Relaxed structures from a DFT study of Ti(HI)NI adsorbed on N/Ti-terminated TiN(100)

They can include metastable forms and reference structures, such as a clean host or a free molecule. Learned potentials proposed many of the starting structures, and made any amorphous part.

A slab (HI2N49Ti49), relaxed in rev-vdW-DF2 with the first 48 atoms held:
101
Lattice="10.7848 0 0 -4.148 9.9552 0 0 0 25" pbc="T T F"
N 0.01 0 6
Ti 2.084 0.415 6
N 4.158 0.83 6
Ti 6.232 1.244 6
N 8.306 1.659 6
Ti -0.405 2.074 6
N 1.669 2.489 6
Ti 3.743 2.904 6
N 5.817 3.318 6
Ti 7.891 3.733 6
N -0.82 4.148 6
Ti 1.254 4.563 6
N 3.328 4.978 6
Ti 5.402 5.392 6
N 7.476 5.807 6
Ti -1.234 6.222 6
N 0.84 6.637 6
Ti 2.914 7.052 6
N 4.988 7.466 6
Ti 7.062 7.881 6
N -1.649 8.296 6
Ti 0.425 8.711 6
N 2.499 9.126 6
Ti 4.573 9.54 6
Ti 0.01 0 8.115
N 2.084 0.415 8.115
Ti 4.158 0.83 8.115
N 6.232 1.244 8.115
Ti 8.306 1.659 8.115
N -0.405 2.074 8.115
Ti 1.669 2.489 8.115
N 3.743 2.904 8.115
Ti 5.817 3.318 8.115
N 7.891 3.733 8.115
Ti -0.82 4.148 8.115
N 1.254 4.563 8.115
Ti 3.328 4.978 8.115
N 5.402 5.392 8.115
Ti 7.476 5.807 8.115
N -1.234 6.222 8.115
Ti 0.84 6.637 8.115
N 2.914 7.052 8.115
Ti 4.988 7.466 8.115
N 7.062 7.881 8.115
Ti -1.649 8.296 8.115
N 0.425 8.711 8.115
Ti 2.499 9.126 8.115
N 4.573 9.54 8.115
N 0.01 0.001 10.239
Ti 2.082 0.406 10.211
N 4.155 0.833 10.239
Ti 6.234 1.243 10.215
N 8.304 1.658 10.237
Ti -0.412 2.07 10.213
N 1.667 2.487 10.239
Ti 3.739 2.941 10.212
N 5.815 3.322 10.242
Ti 7.881 3.732 10.21
N -0.818 4.148 10.241
Ti 1.282 4.585 10.218
Ti 5.367 5.402 10.233
N 7.471 5.805 10.244
Ti -1.224 6.228 10.214
Ti 7.048 7.88 10.227
N -1.651 8.295 10.238
Ti 0.434 8.69 10.217
Ti 4.573 9.525 10.223
N 3.329 4.978 10.276
N 0.848 6.637 10.259
Ti 2.923 7.023 10.329
N 4.985 7.464 10.256
N 2.499 9.116 10.25
Ti 0.011 0.014 12.236
Ti 4.143 0.823 12.223
Ti 8.313 1.665 12.229
Ti 1.652 2.477 12.228
Ti 5.833 3.309 12.234
Ti -0.83 4.131 12.228
Ti 7.493 5.796 12.231
Ti -1.661 8.306 12.232
Ti 2.48 9.198 12.242
N 1.219 4.532 12.32
N 5.433 5.38 12.339
Ti 0.769 6.632 12.293
Ti 5.068 7.503 12.319
N 4.571 9.563 12.338
N 2.083 0.415 12.377
N 6.229 1.248 12.384
N -0.407 2.075 12.378
N 3.745 2.87 12.355
N 7.891 3.733 12.376
N -1.239 6.217 12.385
N 7.085 7.884 12.356
N 0.413 8.73 12.362
N 2.914 7.061 12.482
Ti 3.34 4.889 12.556
N 3.211 5.118 14.421
Ti 2.879 6.81 14.476
I 5.197 7.936 15.336
I 0.421 7.25 15.663
H 0.509 7.187 17.414

A slab (HI2N49Ti49), relaxed in rev-vdW-DF2 with the first 48 atoms held:
101
Lattice="10.7848 0 0 -4.148 9.9552 0 0 0 25" pbc="T T F"
N 0.01 0 6
Ti 2.084 0.415 6
N 4.158 0.83 6
Ti 6.232 1.244 6
N 8.306 1.659 6
Ti -0.405 2.074 6
N 1.669 2.489 6
Ti 3.743 2.904 6
N 5.817 3.318 6
Ti 7.891 3.733 6
N -0.82 4.148 6
Ti 1.254 4.563 6
N 3.328 4.978 6
Ti 5.402 5.392 6
N 7.476 5.807 6
Ti -1.234 6.222 6
N 0.84 6.637 6
Ti 2.914 7.052 6
N 4.988 7.466 6
Ti 7.062 7.881 6
N -1.649 8.296 6
Ti 0.425 8.711 6
N 2.499 9.126 6
Ti 4.573 9.54 6
Ti 0.01 0 8.115
N 2.084 0.415 8.115
Ti 4.158 0.83 8.115
N 6.232 1.244 8.115
Ti 8.306 1.659 8.115
N -0.405 2.074 8.115
Ti 1.669 2.489 8.115
N 3.743 2.904 8.115
Ti 5.817 3.318 8.115
N 7.891 3.733 8.115
Ti -0.82 4.148 8.115
N 1.254 4.563 8.115
Ti 3.328 4.978 8.115
N 5.402 5.392 8.115
Ti 7.476 5.807 8.115
N -1.234 6.222 8.115
Ti 0.84 6.637 8.115
N 2.914 7.052 8.115
Ti 4.988 7.466 8.115
N 7.062 7.881 8.115
Ti -1.649 8.296 8.115
N 0.425 8.711 8.115
Ti 2.499 9.126 8.115
N 4.573 9.54 8.115
Ti 2.077 0.41 10.211
N 4.157 0.827 10.239
Ti 6.242 1.278 10.218
Ti -0.428 2.075 10.217
N 1.673 2.487 10.239
Ti 3.78 2.914 10.212
Ti 1.252 4.564 10.215
N 3.333 4.977 10.242
Ti 5.425 5.363 10.233
Ti -1.248 6.216 10.223
N 0.839 6.635 10.237
Ti 2.917 7.042 10.21
N 4.988 7.461 10.244
Ti 7.066 7.869 10.227
N -1.649 8.297 10.239
Ti 0.423 8.703 10.213
N 2.498 9.127 10.241
Ti 4.574 9.552 10.214
N -4.138 9.954 10.238
N 8.303 1.667 10.259
N 5.817 3.32 10.276
Ti 7.861 3.731 10.329
N -0.828 4.144 10.25
N 7.475 5.804 10.256
Ti 4.154 0.81 12.228
Ti 1.669 2.472 12.223
Ti -0.746 4.158 12.242
Ti 3.314 4.989 12.234
Ti 0.842 6.646 12.229
Ti 4.971 7.477 12.231
Ti -1.637 8.303 12.236
Ti 2.487 9.109 12.228
Ti -4.124 9.949 12.232
N 6.217 1.2 12.321
Ti 8.328 1.593 12.293
N 5.379 5.417 12.339
Ti 7.479 5.896 12.319
N -1.213 6.229 12.338
N 2.085 0.414 12.377
N -0.382 2.071 12.362
N 3.712 2.893 12.355
N 1.259 4.562 12.384
N 2.914 7.051 12.376
N 7.055 7.904 12.355
N 0.427 8.709 12.378
N 4.57 9.534 12.385
N 7.899 3.737 12.482
Ti 5.73 3.295 12.555
N 5.991 3.264 14.421
Ti 7.68 3.61 14.476
I 7.834 6.182 15.336
I 9.03 1.513 15.668
H 8.942 1.582 17.419

A slab (HI2N49Ti49), relaxed in rev-vdW-DF2 with the first 48 atoms held:
101
Lattice="10.7848 0 0 -4.148 9.9552 0 0 0 25" pbc="T T F"
N 0.01 0 6
Ti 2.084 0.415 6
N 4.158 0.83 6
Ti 6.232 1.244 6
N 8.306 1.659 6
Ti -0.405 2.074 6
N 1.669 2.489 6
Ti 3.743 2.904 6
N 5.817 3.318 6
Ti 7.891 3.733 6
N -0.82 4.148 6
Ti 1.254 4.563 6
N 3.328 4.978 6
Ti 5.402 5.392 6
N 7.476 5.807 6
Ti -1.234 6.222 6
N 0.84 6.637 6
Ti 2.914 7.052 6
N 4.988 7.466 6
Ti 7.062 7.881 6
N -1.649 8.296 6
Ti 0.425 8.711 6
N 2.499 9.126 6
Ti 4.573 9.54 6
Ti 0.01 0 8.115
N 2.084 0.415 8.115
Ti 4.158 0.83 8.115
N 6.232 1.244 8.115
Ti 8.306 1.659 8.115
N -0.405 2.074 8.115
Ti 1.669 2.489 8.115
N 3.743 2.904 8.115
Ti 5.817 3.318 8.115
N 7.891 3.733 8.115
Ti -0.82 4.148 8.115
N 1.254 4.563 8.115
Ti 3.328 4.978 8.115
N 5.402 5.392 8.115
Ti 7.476 5.807 8.115
N -1.234 6.222 8.115
Ti 0.84 6.637 8.115
N 2.914 7.052 8.115
Ti 4.988 7.466 8.115
N 7.062 7.881 8.115
Ti -1.649 8.296 8.115
N 0.425 8.711 8.115
Ti 2.499 9.126 8.115
N 4.573 9.54 8.115
N 0.009 0.007 10.245
Ti 2.087 0.395 10.228
N 4.158 0.828 10.241
Ti 6.23 1.242 10.214
N 8.307 1.658 10.242
Ti -0.409 2.109 10.216
N 1.668 2.488 10.241
Ti 3.737 2.903 10.21
N 5.823 3.317 10.24
Ti 7.93 3.743 10.215
Ti 1.213 4.571 10.226
N 3.325 4.973 10.24
Ti 5.411 5.394 10.219
N 0.84 6.636 10.241
Ti 2.91 7.049 10.21
N 4.992 7.467 10.235
Ti 7.084 7.877 10.221
Ti 0.41 8.695 10.237
N 2.499 9.126 10.242
Ti 4.578 9.539 10.214
N -0.82 4.152 10.27
N 7.486 5.806 10.252
Ti -1.215 6.21 10.307
N -1.647 8.287 10.255
Ti 4.168 0.832 12.236
Ti 8.299 1.648 12.233
Ti 1.681 2.488 12.232
Ti 5.81 3.299 12.226
Ti 3.36 4.964 12.23
Ti 7.409 5.793 12.246
Ti 4.985 7.478 12.225
Ti 2.507 9.143 12.237
Ti 6.636 9.952 12.234
N 7.868 3.716 12.331
N 1.294 4.543 12.328
Ti 0.933 6.652 12.275
N 7.046 7.879 12.326
Ti -1.68 8.37 12.314
N 2.079 0.434 12.367
N 6.234 1.245 12.38
N -0.403 2.056 12.366
N 3.747 2.904 12.375
N 5.407 5.389 12.387
N 2.932 7.053 12.38
N 0.438 8.733 12.376
N 4.575 9.54 12.381
N -1.206 6.245 12.46
Ti -0.829 4.085 12.626
Ti -0.798 6.163 14.443
N -0.93 4.413 14.455
I -2.3 8.257 15.375
I 1.689 6.686 15.575
H 1.605 6.577 17.305
